Relaxed structures: Pnma MoO3(100) on P42/mnm TiO2(110)

4 cells of MoO3(100) on 3 of TiO2(110), with [010] along [1-11]; the film is strained by +3.5% and −3.4% in the plane and +0.5% along its normal. The learned potential PET-MAD placed the film on the substrate, for up to three pairs of terminations. DFT then relaxed up to 6 Å on each side of the interface, with the rest of the substrate held and the rest of the film rigid, and the same atoms of each slab alone.

The strained slab of Pnma MoO3(100) alone (24 Mo and 72 O atoms), relaxed in r2SCAN+rVV10:
96
Lattice="2.9574 6.4877 0 -5.9148 6.4877 0 0 0 33.6" pbc="T T F"
O -0.361 0.831 6.858
O 1.114 4.076 6.856
O -2.587 5.696 6.856
O -1.1 8.936 6.858
Mo -0.559 0.92 8.512
Mo 0.92 4.163 8.51
Mo -2.779 5.782 8.511
Mo -1.299 9.025 8.511
O -0.658 4.856 8.697
O -4.357 6.473 8.694
O 0.821 8.1 8.7
O -2.878 9.717 8.701
O 0.535 2.382 9.095
O -3.164 4 9.095
O 2.013 5.625 9.096
O -1.686 7.243 9.096
O -0.233 0.764 10.895
O 1.247 4.008 10.894
O -2.45 5.63 10.894
O -0.971 8.874 10.894
O -1.261 3.157 11.26
O 0.218 6.401 11.261
O -3.479 8.023 11.261
O -2.001 11.265 11.26
Mo 0.865 2.225 11.472
Mo -2.831 3.847 11.472
Mo 2.344 5.468 11.472
Mo -1.352 7.091 11.472
O 0.682 2.306 13.133
O -3.015 3.928 13.133
O 2.16 5.549 13.133
O -1.537 7.171 13.133
O -0.415 4.748 13.627
O -4.112 6.37 13.627
O 1.063 7.992 13.627
O -2.633 9.614 13.627
Mo -0.248 4.672 15.294
Mo -3.945 6.294 15.294
Mo 1.231 7.916 15.294
Mo -2.466 9.538 15.294
O -0.153 0.764 15.533
O 1.325 4.008 15.533
O -2.371 5.629 15.533
O -0.893 8.873 15.533
O -1.332 3.214 15.863
O 0.147 6.458 15.863
O -3.55 8.08 15.863
O -2.071 11.323 15.863
O -0.569 4.822 17.76
O -4.266 6.444 17.76
O 0.909 8.066 17.76
O -2.787 9.688 17.76
O 0.46 2.424 18.095
O -3.237 4.046 18.095
O 1.938 5.668 18.095
O -1.758 7.29 18.095
Mo -1.664 3.365 18.321
Mo -0.185 6.608 18.321
Mo -3.882 8.23 18.321
Mo -2.404 11.474 18.321
O -1.511 3.29 19.975
O -0.033 6.533 19.975
O -3.729 8.155 19.975
O -2.251 11.399 19.975
O -0.383 0.859 20.466
O 1.095 4.102 20.466
O -2.601 5.724 20.466
O -1.123 8.968 20.466
Mo -0.549 0.93 22.132
Mo 0.93 4.174 22.132
Mo -2.767 5.796 22.132
Mo -1.289 9.04 22.132
O -0.638 4.863 22.357
O -4.334 6.485 22.357
O 0.841 8.107 22.357
O -2.856 9.729 22.357
O 0.546 2.392 22.717
O -3.151 4.014 22.717
O 2.024 5.636 22.717
O -1.672 7.258 22.717
O -0.224 0.785 24.577
O 1.255 4.029 24.577
O -2.442 5.651 24.577
O -0.963 8.895 24.577
O -1.255 3.177 24.975
O 0.224 6.421 24.975
O -3.473 8.043 24.975
O -1.994 11.287 24.975
Mo 0.863 2.249 25.168
Mo -2.834 3.871 25.168
Mo 2.341 5.493 25.168
Mo -1.355 7.115 25.168
O 0.673 2.337 26.821
O -3.024 3.959 26.821
O 2.151 5.581 26.821
O -1.545 7.203 26.821
